Relaxed structures from a DFT study of interstitial Ag at the coherent twin boundary on (111) in Si (Fd-3m)

They can include metastable forms, forms that only their symmetry keeps from distorting, and reference structures, such as a clean host or a free molecule. Many lattices were held, and may come from another functional. Learned potentials proposed many of the starting structures, and made any amorphous part.

A periodic cell with the fault and no guest (Si), relaxed in r2SCAN:
{"group": "P6_3/mmc", "cell": {"a": 3.847, "c": 37.723}, "sites": [["Si", "4e", 0, 0, 0.0312], ["Si", "4e", 0, 0, 0.2185], ["Si", "4f", "1/3", "2/3", 0.1353], ["Si", "4f", "1/3", "2/3", 0.1976], ["Si", "4f", "1/3", "2/3", 0.552], ["Si", "4f", "1/3", "2/3", 0.6145]]}

A periodic cell with the fault and a point defect at one site (1 Ag and 288 Si atoms, charge +1), relaxed in r2SCAN:
289
Lattice="11.54 -6.6626 0 0 13.3252 0 0 0 37.7229" pbc="T T T"
Si 5.771 -3.333 2.328
Si 9.616 -3.331 2.328
Si 0.003 0 2.326
Si 3.848 -0.001 2.328
Si 7.693 0.001 2.326
Si 1.924 3.331 2.328
Si 5.772 3.332 2.328
Si 9.619 3.332 2.328
Si 0 6.663 2.328
Si 3.848 6.661 2.327
Si 7.696 6.663 2.328
Si 1.924 9.992 2.328
Si 7.695 -4.442 3.113
Si 1.925 -1.112 3.11
Si 5.771 -1.112 3.11
Si 9.615 -1.109 3.109
Si 0 2.221 3.109
Si 3.848 2.221 3.108
Si 7.696 2.221 3.11
Si 1.923 5.553 3.11
Si 5.773 5.553 3.11
Si 9.62 5.553 3.109
Si 0.001 8.883 3.113
Si 3.848 8.881 3.109
Si 7.695 -4.442 5.468
Si 11.537 -4.441 5.464
Si 5.773 -1.115 5.464
Si 9.611 -1.106 5.462
Si 3.848 2.221 5.462
Si 7.7 2.222 5.464
Si 1.922 5.556 5.464
Si 5.774 5.556 5.464
Si 9.625 5.556 5.462
Si 0.001 8.884 5.468
Si 3.848 8.876 5.462
Si 1.923 12.21 5.464
Si 11.535 -2.217 6.237
Si 1.923 1.11 6.235
Si 5.773 1.11 6.235
Si 3.848 4.444 6.235
Si 7.702 4.446 6.237
Si 3.848 11.097 6.238
Si 9.618 -5.551 6.254
Si 7.695 -2.222 6.254
Si 9.619 1.111 6.254
Si 1.924 7.774 6.254
Si 5.773 7.774 6.254
Si 0.002 11.103 6.254
Si 9.622 -5.546 8.607
Si 7.688 -2.22 8.607
Si 11.483 -2.187 8.587
Si 1.905 1.1 8.587
Si 5.792 1.099 8.587
Si 9.614 1.116 8.607
Si 3.848 4.465 8.587
Si 7.753 4.476 8.586
Si 1.922 7.767 8.607
Si 5.775 7.767 8.607
Si 3.848 11.038 8.587
Si 0.009 11.105 8.607
Si 9.603 -3.331 9.407
Si 3.849 -0.076 9.365
Si 7.701 -0.003 9.407
Si 11.535 0.014 9.407
Si 9.635 3.331 9.407
Si 1.859 3.37 9.364
Si 5.839 3.37 9.364
Si 3.849 6.67 9.407
Si 7.703 6.677 9.407
Si 11.536 6.66 9.407
Si 1.917 9.981 9.407
Si 5.78 9.981 9.407
Ag 3.85 2.224 10.598
Si 9.603 -3.331 11.781
Si 3.849 -0.077 11.824
Si 7.702 -0.003 11.781
Si 11.535 0.015 11.781
Si 9.635 3.331 11.781
Si 1.858 3.371 11.824
Si 5.84 3.371 11.824
Si 3.849 6.67 11.781
Si 7.703 6.677 11.781
Si 11.536 6.66 11.782
Si 1.917 9.981 11.781
Si 5.781 9.981 11.781
Si 9.623 -5.546 12.581
Si 7.688 -2.22 12.581
Si 11.483 -2.187 12.602
Si 1.906 1.099 12.601
Si 5.792 1.099 12.601
Si 9.615 1.117 12.581
Si 3.849 4.465 12.601
Si 7.754 4.476 12.602
Si 1.923 7.767 12.581
Si 5.775 7.767 12.581
Si 3.849 11.037 12.602
Si 0.009 11.105 12.581
Si 9.619 -5.551 14.934
Si 7.696 -2.221 14.934
Si 9.62 1.112 14.934
Si 1.925 7.774 14.934
Si 5.774 7.774 14.934
Si 0.003 11.104 14.934
Si 11.536 -2.216 14.951
Si 1.925 1.11 14.953
Si 5.774 1.11 14.953
Si 3.849 4.444 14.953
Si 7.703 4.446 14.951
Si 3.849 11.097 14.951
Si 7.696 -4.441 15.72
Si 11.538 -4.441 15.724
Si 5.775 -1.114 15.724
Si 9.612 -1.106 15.726
Si 3.849 2.221 15.726
Si 7.701 2.222 15.724
Si 1.923 5.557 15.724
Si 5.775 5.557 15.724
Si 9.626 5.557 15.726
Si 0.003 8.884 15.72
Si 3.849 8.876 15.726
Si 1.924 12.211 15.724
Si 7.696 -4.441 18.075
Si 1.926 -1.111 18.079
Si 5.773 -1.111 18.078
Si 9.617 -1.108 18.079
Si 0.002 2.223 18.079
Si 3.85 2.222 18.08
Si 7.698 2.223 18.078
Si 1.925 5.554 18.079
Si 5.775 5.554 18.079
Si 9.622 5.555 18.079
Si 0.003 8.884 18.075
Si 3.85 8.882 18.08
Si 5.773 -3.332 18.86
Si 9.618 -3.33 18.86
Si 0.004 0.002 18.862
Si 3.85 0 18.86
Si 7.695 0.002 18.861
Si 1.925 3.333 18.86
Si 5.774 3.333 18.86
Si 9.621 3.333 18.86
Si 0.002 6.664 18.86
Si 3.85 6.662 18.862
Si 7.698 6.665 18.86
Si 1.926 9.993 18.86
Si 5.773 -3.331 21.214
Si 9.619 -3.33 21.214
Si 0.004 0.001 21.216
Si 3.85 0.001 21.214
Si 7.695 0.001 21.215
Si 1.926 3.332 21.214
Si 5.773 3.332 21.215
Si 9.62 3.332 21.214
Si 0.003 6.664 21.214
Si 3.85 6.663 21.215
Si 7.697 6.664 21.214
Si 1.926 9.994 21.214
Si 9.619 -5.551 21.997
Si 3.849 -2.22 21.996
Si 7.696 -2.22 21.996
Si 1.927 1.112 21.997
Si 5.772 1.111 21.997
Si 9.619 1.112 21.996
Si 0.002 4.443 21.996
Si 3.849 4.442 21.997
Si 7.696 4.443 21.996
Si 1.926 7.774 21.997
Si 5.773 7.774 21.997
Si 0.003 11.105 21.997
Si 9.619 -5.552 24.351
Si 3.849 -2.22 24.35
Si 7.696 -2.22 24.35
Si 1.926 1.111 24.351
Si 5.772 1.111 24.351
Si 9.619 1.111 24.35
Si 0.002 4.442 24.35
Si 3.849 4.442 24.351
Si 7.696 4.442 24.35
Si 1.926 7.774 24.35
Si 5.772 7.773 24.35
Si 0.002 11.105 24.351
Si 7.695 -4.441 25.132
Si 1.926 -1.11 25.132
Si 5.772 -1.11 25.132
Si 9.619 -1.11 25.132
Si 0.002 2.221 25.132
Si 3.849 2.221 25.133
Si 7.695 2.221 25.132
Si 1.925 5.553 25.132
Si 5.772 5.552 25.132
Si 9.619 5.553 25.132
Si 0.002 8.884 25.132
Si 3.849 8.884 25.132
Si 7.695 -4.442 27.484
Si 1.925 -1.11 27.484
Si 5.772 -1.11 27.484
Si 9.619 -1.11 27.484
Si 0.002 2.221 27.484
Si 3.849 2.221 27.484
Si 7.695 2.221 27.484
Si 1.925 5.552 27.484
Si 5.772 5.552 27.484
Si 9.619 5.552 27.484
Si 0.002 8.884 27.484
Si 3.849 8.884 27.484
Si 5.772 -3.331 28.269
Si 9.618 -3.331 28.269
Si 0.002 0 28.269
Si 3.848 0 28.269
Si 7.695 0 28.269
Si 1.925 3.332 28.269
Si 5.772 3.331 28.269
Si 9.618 3.331 28.269
Si 0.002 6.663 28.269
Si 3.848 6.663 28.269
Si 7.695 6.663 28.269
Si 1.925 9.994 28.269
Si 5.771 -3.332 30.642
Si 9.618 -3.331 30.642
Si 0.001 0 30.642
Si 3.848 0 30.642
Si 7.694 0 30.642
Si 1.924 3.331 30.642
Si 5.771 3.331 30.642
Si 9.618 3.331 30.642
Si 0.001 6.663 30.642
Si 3.848 6.662 30.642
Si 7.694 6.662 30.642
Si 1.925 9.994 30.642
Si 7.695 -4.442 31.427
Si 1.925 -1.111 31.427
Si 5.771 -1.11 31.427
Si 9.618 -1.11 31.427
Si 0.001 2.221 31.427
Si 3.848 2.221 31.426
Si 7.695 2.221 31.427
Si 1.925 5.552 31.427
Si 5.771 5.552 31.427
Si 9.618 5.552 31.427
Si 0.001 8.884 31.427
Si 3.848 8.883 31.427
Si 7.694 -4.442 33.779
Si 1.924 -1.111 33.779
Si 5.771 -1.111 33.779
Si 9.617 -1.111 33.779
Si 0.001 2.221 33.779
Si 3.847 2.221 33.778
Si 7.694 2.221 33.779
Si 1.924 5.552 33.779
Si 5.771 5.552 33.779
Si 9.617 5.552 33.779
Si 0.001 8.883 33.779
Si 3.847 8.883 33.779
Si 9.618 -5.552 34.56
Si 3.848 -2.221 34.561
Si 7.694 -2.221 34.56
Si 1.924 1.11 34.56
Si 5.771 1.11 34.56
Si 9.617 1.11 34.56
Si 0.001 4.442 34.561
Si 3.847 4.441 34.56
Si 7.694 4.442 34.561
Si 1.924 7.773 34.56
Si 5.771 7.773 34.56
Si 0.001 11.104 34.56
Si 9.618 -5.552 36.914
Si 3.847 -2.222 36.915
Si 7.694 -2.221 36.914
Si 1.925 1.11 36.914
Si 5.77 1.11 36.914
Si 9.617 1.11 36.914
Si 0 4.441 36.915
Si 3.847 4.441 36.914
Si 7.694 4.442 36.915
Si 1.924 7.772 36.914
Si 5.771 7.772 36.914
Si 0.001 11.104 36.914
Si 5.771 -3.332 37.697
Si 9.617 -3.332 37.697
Si 0.002 0 37.695
Si 3.848 -0.001 37.697
Si 7.694 0 37.695
Si 1.924 3.331 37.696
Si 5.771 3.331 37.697
Si 9.618 3.331 37.697
Si 0 6.663 37.697
Si 3.848 6.662 37.696
Si 7.695 6.663 37.697
Si 1.924 9.993 37.697

A periodic cell with the fault and a point defect at one site (1 Ag and 288 Si atoms, charge +1), relaxed in r2SCAN:
289
Lattice="11.54 -6.6626 0 0 13.3252 0 0 0 37.7229" pbc="T T T"
Si 9.613 -3.335 2.33
Si 3.842 -0.003 2.328
Si 7.689 -0.003 2.33
Si 11.537 -0.005 2.328
Si 1.921 3.328 2.33
Si 5.769 3.328 2.33
Si 9.614 3.326 2.33
Si 3.845 6.66 2.33
Si 7.692 6.66 2.328
Si 11.537 6.658 2.33
Si 1.921 9.989 2.33
Si 5.766 9.991 2.33
Si 11.537 -4.445 3.11
Si 5.765 -1.112 3.111
Si 9.613 -1.113 3.112
Si 3.845 2.218 3.112
Si 7.691 2.217 3.115
Si 11.537 2.214 3.111
Si 1.922 5.549 3.111
Si 9.614 5.547 3.112
Si 5.77 5.55 3.111
Si 3.844 8.88 3.115
Si 7.69 8.881 3.111
Si 1.921 12.21 3.111
Si 11.538 -4.444 5.464
Si 5.761 -1.109 5.464
Si 9.612 -1.109 5.466
Si 3.849 2.218 5.466
Si 7.691 2.218 5.47
Si 11.538 2.21 5.464
Si 9.613 5.545 5.466
Si 1.924 5.553 5.466
Si 5.775 5.553 5.464
Si 3.844 8.881 5.47
Si 7.686 8.881 5.466
Si 1.923 12.207 5.466
Si 7.685 -2.22 6.24
Si 11.538 -2.222 6.237
Si 1.923 1.107 6.237
Si 3.851 4.443 6.239
Si 11.538 4.431 6.239
Si 9.613 7.77 6.237
Si 5.769 1.109 6.256
Si 9.614 1.108 6.256
Si 7.692 4.438 6.256
Si 1.923 7.771 6.256
Si 5.767 7.771 6.256
Si 3.845 11.1 6.256
Si 7.634 -2.19 8.589
Si 11.539 -2.2 8.589
Si 1.942 1.096 8.589
Si 5.764 1.114 8.609
Si 9.612 1.102 8.609
Si 7.699 4.44 8.609
Si 11.538 4.372 8.588
Si 3.904 4.473 8.588
Si 1.925 7.765 8.609
Si 5.773 7.777 8.609
Si 9.595 7.759 8.589
Si 3.838 11.103 8.609
Si 9.549 -3.294 9.367
Si 3.852 -0.006 9.409
Si 7.685 0.012 9.409
Si 5.785 3.329 9.409
Si 9.607 3.316 9.409
Si 1.99 3.368 9.365
Si 11.538 6.582 9.366
Si -0.001 6.668 9.409
Si 3.853 6.675 9.409
Si 7.686 6.657 9.409
Si 1.931 9.979 9.409
Si 5.753 9.991 9.409
Ag -0.001 2.216 10.591
Si 9.55 -3.295 11.826
Si 3.852 -0.005 11.783
Si 7.685 0.012 11.783
Si 5.785 3.329 11.783
Si 9.607 3.316 11.783
Si 1.989 3.368 11.825
Si 11.539 6.584 11.826
Si -0.001 6.668 11.784
Si 3.853 6.675 11.783
Si 7.686 6.658 11.784
Si 1.931 9.979 11.783
Si 5.754 9.992 11.783
Si 7.635 -2.189 12.603
Si 1.942 1.097 12.603
Si 5.765 1.115 12.583
Si 9.613 1.102 12.583
Si 7.7 4.441 12.583
Si -0.001 4.463 12.603
Si 3.903 4.473 12.603
Si 1.925 7.765 12.583
Si 5.773 7.777 12.583
Si 9.596 7.76 12.604
Si -0.001 11.035 12.604
Si 3.839 11.104 12.583
Si 5.771 1.11 14.936
Si 9.615 1.109 14.936
Si 7.693 4.439 14.936
Si 1.924 7.772 14.936
Si 5.769 7.773 14.936
Si 3.846 11.102 14.936
Si 7.687 -2.219 14.953
Si 1.925 1.108 14.955
Si 0 4.442 14.955
Si 3.853 4.444 14.952
Si 9.615 7.771 14.956
Si 0 11.095 14.953
Si 5.763 -1.108 15.727
Si 9.614 -1.108 15.726
Si 0 2.219 15.728
Si 3.851 2.22 15.726
Si 7.693 2.219 15.721
Si 9.614 5.546 15.726
Si 1.926 5.555 15.726
Si 5.777 5.555 15.727
Si 0 8.874 15.727
Si 3.846 8.882 15.721
Si 7.688 8.883 15.726
Si 1.925 12.209 15.726
Si 5.767 -1.111 18.081
Si 9.615 -1.112 18.08
Si 0 2.219 18.082
Si 3.848 2.22 18.08
Si 7.693 2.219 18.076
Si 9.617 5.549 18.08
Si 1.924 5.551 18.08
Si 5.772 5.552 18.081
Si 0 8.879 18.081
Si 3.847 8.882 18.076
Si 7.692 8.882 18.08
Si 1.923 12.212 18.08
Si 9.615 -3.333 18.862
Si 3.845 -0.001 18.863
Si 7.692 -0.001 18.861
Si 1.924 3.33 18.862
Si 5.771 3.33 18.862
Si 9.616 3.328 18.861
Si 0 6.659 18.863
Si 3.848 6.662 18.861
Si 7.694 6.661 18.863
Si 1.923 9.99 18.861
Si 5.768 9.993 18.861
Si 0 13.322 18.862
Si 9.616 -3.334 21.216
Si 3.845 -0.002 21.217
Si 7.692 -0.002 21.216
Si 1.923 3.329 21.216
Si 5.77 3.329 21.216
Si 9.616 3.328 21.216
Si -0.001 6.659 21.217
Si 3.846 6.66 21.216
Si 7.693 6.66 21.217
Si 1.923 9.991 21.215
Si 5.769 9.992 21.216
Si -0.001 13.322 21.216
Si 7.692 -2.223 21.998
Si 1.922 1.108 21.998
Si 5.769 1.108 21.998
Si 9.616 1.107 21.998
Si -0.001 4.438 21.998
Si 3.846 4.439 21.998
Si 7.693 4.439 21.998
Si 1.923 7.77 21.998
Si 5.769 7.77 21.998
Si 9.616 7.771 21.998
Si -0.001 11.101 21.998
Si 3.845 11.102 21.998
Si 7.692 -2.224 24.352
Si 11.539 -2.225 24.352
Si 1.922 1.107 24.352
Si 5.769 1.107 24.352
Si 9.615 1.107 24.352
Si 3.846 4.438 24.352
Si 7.692 4.438 24.352
Si 11.539 4.438 24.352
Si 1.922 7.769 24.352
Si 5.769 7.77 24.352
Si 9.616 7.77 24.352
Si 3.845 11.101 24.352
Si 11.539 -4.446 25.134
Si 5.769 -1.114 25.133
Si 9.615 -1.114 25.133
Si 3.845 2.217 25.133
Si 7.692 2.217 25.134
Si 11.539 2.217 25.133
Si 1.922 5.548 25.133
Si 5.769 5.548 25.133
Si 9.615 5.548 25.133
Si 3.845 8.88 25.133
Si 7.692 8.88 25.133
Si 1.922 12.211 25.133
Si 11.539 -4.446 27.486
Si 5.769 -1.115 27.485
Si 9.615 -1.115 27.485
Si 3.845 2.216 27.485
Si 7.692 2.216 27.486
Si 11.539 2.216 27.485
Si 1.922 5.548 27.485
Si 5.769 5.548 27.485
Si 9.615 5.548 27.485
Si 3.845 8.879 27.486
Si 7.692 8.879 27.485
Si 1.922 12.21 27.485
Si 9.615 -3.336 28.271
Si 3.845 -0.005 28.271
Si 7.692 -0.005 28.271
Si 11.538 -0.005 28.271
Si 1.922 3.327 28.271
Si 5.768 3.327 28.271
Si 9.615 3.327 28.271
Si 3.845 6.658 28.271
Si 7.692 6.658 28.271
Si 11.538 6.658 28.271
Si 1.922 9.989 28.271
Si 5.768 9.989 28.271
Si 9.615 -3.336 30.643
Si 3.845 -0.005 30.644
Si 7.691 -0.005 30.644
Si 11.538 -0.005 30.644
Si 1.921 3.326 30.643
Si 5.768 3.326 30.644
Si 9.615 3.326 30.644
Si 3.845 6.658 30.644
Si 7.691 6.658 30.644
Si 11.538 6.657 30.644
Si 1.921 9.989 30.644
Si 5.768 9.989 30.644
Si 11.538 -4.447 31.428
Si 5.768 -1.115 31.429
Si 9.615 -1.116 31.429
Si 3.845 2.216 31.429
Si 7.691 2.216 31.429
Si 11.538 2.216 31.429
Si 1.922 5.547 31.429
Si 5.768 5.547 31.429
Si 9.615 5.547 31.429
Si 3.845 8.878 31.429
Si 7.692 8.879 31.429
Si 1.921 12.21 31.429
Si 11.537 -4.447 33.78
Si 5.767 -1.115 33.781
Si 9.614 -1.115 33.781
Si 3.844 2.216 33.781
Si 7.691 2.216 33.781
Si 11.537 2.216 33.781
Si 1.921 5.547 33.781
Si 5.767 5.547 33.781
Si 9.614 5.547 33.781
Si 3.844 8.879 33.781
Si 7.691 8.879 33.781
Si 1.921 12.21 33.781
Si 7.691 -2.226 34.563
Si 11.538 -2.226 34.562
Si 1.921 1.106 34.562
Si 5.767 1.106 34.562
Si 9.614 1.106 34.562
Si 3.844 4.437 34.563
Si 7.691 4.437 34.562
Si 11.538 4.437 34.563
Si 1.921 7.768 34.562
Si 5.768 7.768 34.562
Si 9.614 7.768 34.562
Si 3.844 11.1 34.562
Si 7.69 -2.225 36.917
Si 11.537 -2.226 36.916
Si 1.92 1.106 36.916
Si 5.767 1.106 36.916
Si 9.614 1.106 36.916
Si 3.844 4.438 36.917
Si 7.691 4.437 36.916
Si 11.537 4.437 36.917
Si 1.921 7.768 36.916
Si 5.767 7.769 36.916
Si 9.614 7.769 36.916
Si 3.844 11.1 36.916
Si 9.614 -3.335 37.699
Si 3.843 -0.004 37.697
Si 7.69 -0.004 37.699
Si 11.537 -0.005 37.698
Si 1.921 3.327 37.699
Si 5.768 3.327 37.699
Si 9.614 3.327 37.699
Si 3.844 6.659 37.699
Si 7.691 6.659 37.697
Si 11.537 6.658 37.699
Si 1.921 9.989 37.699
Si 5.767 9.99 37.699

A periodic cell with the fault and a point defect at one site (1 Ag and 288 Si atoms, charge +1), relaxed in r2SCAN:
289
Lattice="11.54 -6.6626 0 0 13.3252 0 0 0 37.7229" pbc="T T T"
Ag 11.535 4.443 1.55
Si 5.79 -3.327 2.336
Si 9.601 -3.311 2.336
Si 3.861 0.011 2.333
Si 7.682 -0.019 2.335
Si 11.538 -0.017 2.333
Si 5.745 3.336 2.336
Si 1.934 3.351 2.336
Si 3.853 6.644 2.336
Si 7.674 6.674 2.333
Si 11.538 -6.531 2.387
Si 9.501 3.268 2.387
Si 2.033 9.931 2.387
Si 7.7 -4.439 3.138
Si 5.765 -1.117 3.138
Si 9.609 -1.102 3.138
Si 3.835 2.224 3.138
Si 5.771 5.546 3.138
Si 1.926 5.561 3.138
Si 11.537 -4.339 3.17
Si 1.959 -1.087 3.164
Si 7.604 2.173 3.17
Si 11.538 2.179 3.164
Si 9.576 5.576 3.164
Si 3.931 8.835 3.17
Si 7.691 -4.439 5.493
Si 11.537 -4.429 5.518
Si 1.922 -1.108 5.513
Si 5.769 -1.11 5.493
Si 9.613 -1.109 5.493
Si 3.844 2.224 5.493
Si 7.681 2.217 5.518
Si 11.537 2.221 5.513
Si 1.922 5.553 5.493
Si 5.766 5.553 5.493
Si 9.613 5.554 5.513
Si 3.853 8.88 5.518
Si 9.612 -5.546 6.284
Si 3.85 -2.219 6.284
Si 7.691 -2.219 6.279
Si 11.538 -2.208 6.289
Si 1.923 1.117 6.284
Si 5.758 1.106 6.289
Si 9.611 1.107 6.284
Si 3.844 4.443 6.279
Si 7.686 4.443 6.284
Si 11.538 4.443 6.284
Si 1.924 7.77 6.284
Si 5.777 7.769 6.289
Si 9.614 -5.549 8.636
Si 3.845 -2.22 8.636
Si 7.69 -2.22 8.632
Si 11.537 -2.215 8.64
Si 1.921 1.114 8.636
Si 5.763 1.109 8.639
Si 9.612 1.111 8.636
Si 3.844 4.443 8.632
Si 7.689 4.442 8.636
Si 11.537 4.443 8.636
Si 1.922 7.773 8.636
Si 5.771 7.772 8.639
Si 11.537 -6.66 9.42
Si 5.769 -3.331 9.421
Si 9.614 -3.328 9.421
Si 3.842 0 9.424
Si 7.689 0 9.421
Si 11.537 0.004 9.424
Si 1.921 3.335 9.421
Si 5.765 3.332 9.421
Si 9.613 3.332 9.42
Si 3.845 6.663 9.421
Si 7.693 6.663 9.423
Si 1.922 9.995 9.42
Si 11.537 -6.661 11.793
Si 5.768 -3.33 11.794
Si 9.614 -3.329 11.794
Si 3.843 0.001 11.796
Si 7.69 0.001 11.794
Si 11.537 0.002 11.796
Si 1.921 3.333 11.794
Si 5.767 3.332 11.794
Si 9.614 3.333 11.793
Si 3.844 6.663 11.794
Si 7.691 6.663 11.795
Si 1.921 9.995 11.793
Si 9.614 -5.551 12.579
Si 3.844 -2.22 12.579
Si 7.69 -2.22 12.579
Si 11.537 -2.219 12.579
Si 1.92 1.112 12.579
Si 5.767 1.111 12.579
Si 9.613 1.112 12.579
Si 3.844 4.443 12.579
Si 7.69 4.442 12.579
Si 11.537 4.443 12.578
Si 1.921 7.774 12.579
Si 5.767 7.774 12.579
Si 9.615 -5.551 14.931
Si 3.844 -2.22 14.931
Si 7.691 -2.219 14.931
Si 11.537 -2.219 14.931
Si 1.92 1.112 14.931
Si 5.767 1.112 14.931
Si 9.614 1.112 14.931
Si 3.844 4.443 14.931
Si 7.691 4.443 14.931
Si 11.538 4.443 14.93
Si 1.921 7.775 14.931
Si 5.768 7.775 14.931
Si 7.691 -4.44 15.712
Si 11.537 -4.44 15.712
Si 1.921 -1.109 15.712
Si 5.767 -1.109 15.712
Si 9.614 -1.109 15.712
Si 3.844 2.222 15.712
Si 7.69 2.222 15.712
Si 11.537 2.222 15.712
Si 1.921 5.554 15.712
Si 5.768 5.554 15.712
Si 9.614 5.554 15.712
Si 3.844 8.885 15.712
Si 7.691 -4.44 18.066
Si 11.538 -4.44 18.066
Si 1.921 -1.109 18.066
Si 5.768 -1.109 18.066
Si 9.615 -1.109 18.066
Si 3.844 2.222 18.066
Si 7.691 2.223 18.066
Si 11.538 2.223 18.066
Si 1.921 5.554 18.066
Si 5.768 5.554 18.066
Si 9.615 5.554 18.066
Si 3.844 8.885 18.066
Si 11.538 -6.661 18.848
Si 5.768 -3.33 18.847
Si 9.614 -3.33 18.847
Si 3.844 0.001 18.848
Si 7.691 0.002 18.847
Si 11.538 0.002 18.848
Si 1.921 3.333 18.847
Si 5.768 3.333 18.847
Si 9.614 3.333 18.848
Si 3.844 6.664 18.847
Si 7.691 6.664 18.848
Si 1.921 9.996 18.848
Si 11.538 -6.661 21.202
Si 5.768 -3.33 21.201
Si 9.615 -3.33 21.201
Si 3.845 0.002 21.202
Si 7.692 0.002 21.201
Si 11.538 0.002 21.202
Si 1.922 3.333 21.201
Si 5.768 3.333 21.201
Si 9.615 3.333 21.202
Si 3.845 6.664 21.201
Si 7.692 6.664 21.201
Si 1.922 9.996 21.202
Si 9.615 -5.551 21.983
Si 3.845 -2.219 21.983
Si 7.691 -2.219 21.982
Si 11.538 -2.219 21.983
Si 1.921 1.112 21.983
Si 5.768 1.112 21.983
Si 9.615 1.112 21.983
Si 3.845 4.443 21.982
Si 7.691 4.443 21.983
Si 11.538 4.443 21.984
Si 1.921 7.775 21.983
Si 5.768 7.775 21.983
Si 9.615 -5.55 24.337
Si 3.845 -2.219 24.337
Si 7.692 -2.219 24.335
Si 11.539 -2.219 24.337
Si 1.922 1.112 24.337
Si 5.768 1.112 24.337
Si 9.615 1.112 24.337
Si 3.845 4.444 24.336
Si 7.692 4.443 24.337
Si 11.538 4.443 24.337
Si 1.922 7.775 24.337
Si 5.768 7.775 24.337
Si 7.691 -4.439 25.118
Si 11.538 -4.44 25.118
Si 1.922 -1.109 25.119
Si 5.769 -1.109 25.117
Si 9.615 -1.109 25.117
Si 3.845 2.223 25.118
Si 7.692 2.222 25.118
Si 11.538 2.222 25.119
Si 1.922 5.553 25.117
Si 5.768 5.554 25.117
Si 9.615 5.554 25.118
Si 3.845 8.885 25.118
Si 7.692 -4.439 27.469
Si 11.539 -4.439 27.47
Si 1.923 -1.108 27.471
Si 5.77 -1.109 27.469
Si 9.615 -1.11 27.469
Si 3.846 2.224 27.469
Si 7.692 2.223 27.47
Si 1.923 5.553 27.469
Si 5.768 5.554 27.469
Si 9.615 5.554 27.471
Si -0.001 8.885 27.471
Si 3.846 8.885 27.47
Si 11.539 -6.66 28.255
Si 5.768 -3.329 28.256
Si 9.615 -3.33 28.256
Si 3.847 0.003 28.252
Si 7.692 0.002 28.256
Si 11.539 -0.001 28.252
Si 1.922 3.333 28.256
Si 5.769 3.334 28.256
Si 9.615 3.333 28.255
Si 3.845 6.664 28.256
Si 7.69 6.666 28.252
Si 1.923 9.995 28.255
Si 11.538 -6.658 30.628
Si 5.768 -3.328 30.629
Si 9.615 -3.33 30.629
Si 3.851 0.005 30.623
Si 7.693 0.002 30.629
Si 11.538 -0.005 30.623
Si 1.922 3.333 30.629
Si 5.769 3.334 30.629
Si 9.613 3.332 30.628
Si 3.844 6.664 30.629
Si 7.686 6.668 30.623
Si 1.924 9.995 30.628
Si 7.691 -4.439 31.415
Si 11.539 -4.439 31.416
Si 1.928 -1.105 31.402
Si 5.77 -1.108 31.415
Si 9.615 -1.11 31.415
Si 3.847 2.224 31.415
Si 7.691 2.222 31.416
Si 11.539 2.216 31.402
Si 1.922 5.553 31.415
Si 5.767 5.555 31.415
Si 9.609 5.558 31.402
Si 3.846 8.885 31.416
Si 7.688 -4.438 33.767
Si 11.538 -4.437 33.769
Si 1.941 -1.097 33.752
Si 5.771 -1.107 33.767
Si 9.614 -1.112 33.767
Si 3.848 2.225 33.767
Si 7.689 2.221 33.769
Si 11.538 2.2 33.752
Si 1.922 5.551 33.767
Si 5.765 5.556 33.767
Si 9.595 5.565 33.752
Si 3.847 8.884 33.769
Si 11.538 4.444 34.448
Si 9.613 -5.544 34.551
Si 3.851 -2.22 34.551
Si 7.692 -2.219 34.555
Si 11.538 -2.218 34.555
Si 1.924 1.118 34.55
Si 5.767 1.112 34.555
Si 9.611 1.108 34.551
Si 3.845 4.444 34.556
Si 7.686 4.442 34.551
Si 1.926 7.771 34.551
Si 5.769 7.774 34.555
Si 11.538 4.444 36.777
Si 9.596 -5.538 36.906
Si 3.864 -2.209 36.906
Si 7.691 -2.219 36.911
Si 11.538 -2.221 36.91
Si 1.941 1.125 36.905
Si 5.77 1.114 36.91
Si 9.614 1.09 36.906
Si 3.845 4.444 36.911
Si 7.672 4.454 36.906
Si 1.922 7.753 36.906
Si 5.766 7.776 36.91
Si 11.539 -6.613 37.672
Si 5.775 -3.332 37.703
Si 9.614 -3.322 37.702
Si 3.85 0.005 37.702
Si 7.686 -0.002 37.702
Si 11.538 -0.004 37.703
Si 1.922 3.34 37.702
Si 5.762 3.33 37.703
Si 9.574 3.31 37.673
Si 3.85 6.661 37.703
Si 7.687 6.667 37.703
Si 1.962 9.973 37.673
